Relaxed surfaces of AgPtO3 (Cmmm)

Miller indices refer to the conventional cell with roughly a = 7.3 Å, b = 10.6 Å, c = 3.1 Å. A slab's termination, or an adsorbate's site, needn't be the most stable one. Unless it was free, the lattice is the bulk crystal's, which may come from another functional.

A (010) slab (8 Ag, 24 O and 8 Pt atoms, net moment 0.7 μB), relaxed in r2SCAN:
40
Lattice="6.2313 0 0 0 7.2737 0 0 0 25.0326" pbc="T T F"
Ag 0 3.637 7.256
Ag 3.116 0 7.501
O 0 2.063 8.67
O 3.116 2.133 8.654
O 3.116 5.141 8.654
O 0 5.211 8.67
O 1.545 0 9.106
O 4.687 0 9.106
Pt 1.565 1.805 9.88
Pt 4.666 1.805 9.88
Pt 1.565 5.469 9.88
Pt 4.666 5.469 9.88
O 1.562 3.637 10.675
O 4.669 3.637 10.675
O 0 1.545 11.148
O 3.116 1.543 11.132
O 0 5.729 11.148
O 3.116 5.731 11.132
Ag 0 0 12.515
Ag 3.116 0 12.516
Ag 0 3.637 12.509
Ag 3.116 3.637 12.518
O 0 1.545 13.901
O 3.116 1.542 13.886
O 0 5.728 13.901
O 3.116 5.731 13.886
O 1.562 3.637 14.359
O 4.669 3.637 14.359
Pt 1.551 1.806 15.152
Pt 4.68 1.806 15.152
Pt 1.551 5.468 15.152
Pt 4.68 5.468 15.152
O 1.561 0 15.923
O 4.67 0 15.923
O 0 2.133 16.378
O 3.116 2.063 16.361
O 0 5.14 16.378
O 3.116 5.211 16.361
Ag 0 0 17.541
Ag 3.116 3.637 17.778

A (010) slab with O added as an adsorbate (8 Ag, 25 O and 8 Pt atoms, net moment 1.3 μB), relaxed in r2SCAN with the first 22 atoms held:
41
Lattice="6.2313 0 0 0 7.2737 0 0 0 25.0326" pbc="T T F"
Ag 0 3.637 6.006
Ag 3.116 0 6.251
O 0 2.063 7.42
O 3.116 2.133 7.404
O 3.116 5.141 7.404
O 0 5.211 7.42
O 1.545 0 7.856
O 4.687 0 7.856
Pt 1.565 1.805 8.63
Pt 4.666 1.805 8.63
Pt 1.565 5.469 8.63
Pt 4.666 5.469 8.63
O 1.562 3.637 9.425
O 4.669 3.637 9.425
O 0 1.545 9.898
O 3.116 1.543 9.882
O 0 5.729 9.898
O 3.116 5.731 9.882
Ag 0 0 11.265
Ag 3.116 0 11.266
Ag 0 3.637 11.259
Ag 3.116 3.637 11.268
O 3.136 1.526 12.667
O 6.213 1.524 12.668
O 3.138 5.733 12.655
O 6.211 5.765 12.684
O 4.677 3.65 13.124
O 1.55 3.66 13.07
Pt 1.577 1.83 13.884
Pt 4.646 1.828 13.939
Pt 1.569 5.489 13.898
Pt 4.666 5.467 13.951
O 1.617 0.032 14.685
O 4.65 0.021 14.736
O 3.093 2.215 15.103
O 0.028 2.364 15.084
O 3.08 5.128 15.132
O 0.039 5.18 15.195
Ag 0.065 7.134 16.312
O 0.177 2.04 16.444
Ag 1.906 3.684 16.388

A (010) slab (8 Ag, 24 O and 8 Pt atoms, net moment 0.9 μB), relaxed in r2SCAN with the first 22 atoms held:
40
Lattice="6.2313 0 0 0 7.2737 0 0 0 25.0326" pbc="T T F"
Ag 0 3.637 6.006
Ag 3.116 0 6.251
O 0 2.063 7.42
O 3.116 2.133 7.404
O 3.116 5.141 7.404
O 0 5.211 7.42
O 1.545 0 7.856
O 4.687 0 7.856
Pt 1.565 1.805 8.63
Pt 4.666 1.805 8.63
Pt 1.565 5.469 8.63
Pt 4.666 5.469 8.63
O 1.562 3.637 9.425
O 4.669 3.637 9.425
O 0 1.545 9.898
O 3.116 1.543 9.882
O 0 5.729 9.898
O 3.116 5.731 9.882
Ag 0 0 11.265
Ag 3.116 0 11.266
Ag 0 3.637 11.259
Ag 3.116 3.637 11.268
O 3.141 1.551 12.637
O 3.14 5.723 12.637
O 6.213 1.506 12.677
O 6.214 5.767 12.677
O 1.538 3.636 13.069
O 4.701 3.637 13.122
Pt 1.571 1.794 13.881
Pt 4.667 1.82 13.937
Pt 1.571 5.477 13.88
Pt 4.667 5.453 13.937
O 1.609 7.272 14.67
O 4.636 7.273 14.713
O 3.086 2.2 15.094
O 3.086 5.071 15.093
O 0.041 2.116 15.159
O 0.041 5.155 15.158
Ag 1.572 3.635 16.186
Ag 0.022 7.272 16.301

A (010) slab with O2H added as an adsorbate (8 Ag, 1 H, 26 O and 8 Pt atoms, net moment 2.3 μB), relaxed in r2SCAN with the first 22 atoms held:
43
Lattice="6.2313 0 0 0 7.2737 0 0 0 25.0326" pbc="T T F"
Ag 0 3.637 6.006
Ag 3.116 0 6.251
O 0 2.063 7.42
O 3.116 2.133 7.404
O 3.116 5.141 7.404
O 0 5.211 7.42
O 1.545 0 7.856
O 4.687 0 7.856
Pt 1.565 1.805 8.63
Pt 4.666 1.805 8.63
Pt 1.565 5.469 8.63
Pt 4.666 5.469 8.63
O 1.562 3.637 9.425
O 4.669 3.637 9.425
O 0 1.545 9.898
O 3.116 1.543 9.882
O 0 5.729 9.898
O 3.116 5.731 9.882
Ag 0 0 11.265
Ag 3.116 0 11.266
Ag 0 3.637 11.259
Ag 3.116 3.637 11.268
O 0.011 1.522 12.644
O 3.1 1.552 12.632
O 3.084 5.728 12.651
O 0.012 5.789 12.699
O 4.696 3.65 13.048
O 1.535 3.643 13.069
Pt 1.563 1.835 13.904
Pt 4.664 1.811 13.869
Pt 1.56 5.438 13.945
Pt 4.651 5.479 13.895
O 4.556 0.015 14.662
O 1.546 0.002 14.776
O 3.126 2.22 15.078
O 6.193 2.163 15.109
O 3.138 5.045 15.088
O 6.164 5.146 15.168
Ag 0.05 0.094 16.177
Ag 4.784 3.631 16.35
H 3.556 1.282 16.555
O 4.149 1.461 17.338
O 4.862 0.291 17.563

A (010) slab with O2H added as an adsorbate (8 Ag, 1 H, 26 O and 8 Pt atoms, net moment 0.2 μB), relaxed in r2SCAN with the first 22 atoms held:
43
Lattice="6.2313 0 0 0 7.2737 0 0 0 25.0326" pbc="T T F"
Ag 0 3.637 6.006
Ag 3.116 0 6.251
O 0 2.063 7.42
O 3.116 2.133 7.404
O 3.116 5.141 7.404
O 0 5.211 7.42
O 1.545 0 7.856
O 4.687 0 7.856
Pt 1.565 1.805 8.63
Pt 4.666 1.805 8.63
Pt 1.565 5.469 8.63
Pt 4.666 5.469 8.63
O 1.562 3.637 9.425
O 4.669 3.637 9.425
O 0 1.545 9.898
O 3.116 1.543 9.882
O 0 5.729 9.898
O 3.116 5.731 9.882
Ag 0 0 11.265
Ag 3.116 0 11.266
Ag 0 3.637 11.259
Ag 3.116 3.637 11.268
O 3.141 1.541 12.632
O 6.226 1.545 12.638
O 3.145 5.739 12.653
O 6.221 5.751 12.667
O 1.552 3.649 13.073
O 4.688 3.646 13.087
Pt 1.56 1.816 13.866
Pt 4.694 1.824 13.907
Pt 1.561 5.476 13.894
Pt 4.697 5.461 13.942
O 1.648 0.01 14.635
O 4.713 0.004 14.777
O 3.113 2.069 15.116
O 0.043 2.194 15.088
O 0.049 5.147 15.138
O 3.098 5.168 15.146
Ag 0.058 0.148 16.262
H 2.55 0.984 16.413
Ag 2.503 3.667 16.422
O 1.979 0.898 17.238
O 1.937 2.176 17.785
